Relaxed structures from a DFT study of gaseous MnMe(CO)4; name: tetracarbonyl(methyl)manganese

They can include metastable forms and fragments. An ion may have rearranged or come apart. Learned potentials proposed many of the starting structures.

The neutral form of MnMe(CO)4 (5 C, 3 H, 1 Mn and 4 O atoms, singlet), relaxed in ωB97X-D3(BJ):
13
pbc="F F F"
Mn -0.025 0.096 -0.429
C -0.916 -0.85 1.142
H -1.304 -0.234 1.967
H -1.802 -1.241 0.584
H -0.406 -1.721 1.581
C -1.008 1.58 0.124
O -1.583 2.475 0.527
C 1.451 0.792 0.332
O 2.368 1.204 0.878
C 0.868 -1.521 -0.68
O 1.43 -2.507 -0.764
C 0.347 0.758 -2.111
O 0.58 1.17 -3.151

The cation of MnMe(CO)4 (5 C, 3 H, 1 Mn and 4 O atoms, charge +1, quartet), relaxed in ωB97X-D3(BJ):
13
pbc="F F F"
Mn -0.072 0.074 -0.445
C -0.597 -0.791 1.313
H -0.798 -0.03 2.085
H -1.511 -1.391 1.168
H 0.202 -1.456 1.68
C -1.636 1.318 -0.116
O -2.511 1.967 0.155
C 1.68 1.021 0.575
O 2.529 1.456 1.161
C 0.537 -1.779 -0.993
O 0.856 -2.834 -1.206
C 0.493 0.971 -2.215
O 0.83 1.474 -3.162

The anion of MnMe(CO)4 (5 C, 3 H, 1 Mn and 4 O atoms, charge -1, doublet), relaxed in ωB97X-D3(BJ):
13
pbc="F F F"
Mn 0.249 0.39 -0.007
C -0.555 -1.426 0.737
H -0.158 -1.601 1.755
H -0.284 -2.307 0.127
H -1.658 -1.416 0.817
C 1.153 1.929 -0.197
O 1.732 2.93 -0.332
C 1.69 -0.643 -0.436
O 2.567 -1.341 -0.731
C -0.559 0.376 -1.605
O -1.099 0.338 -2.633
C -1.094 1.162 0.957
O -1.984 1.609 1.547
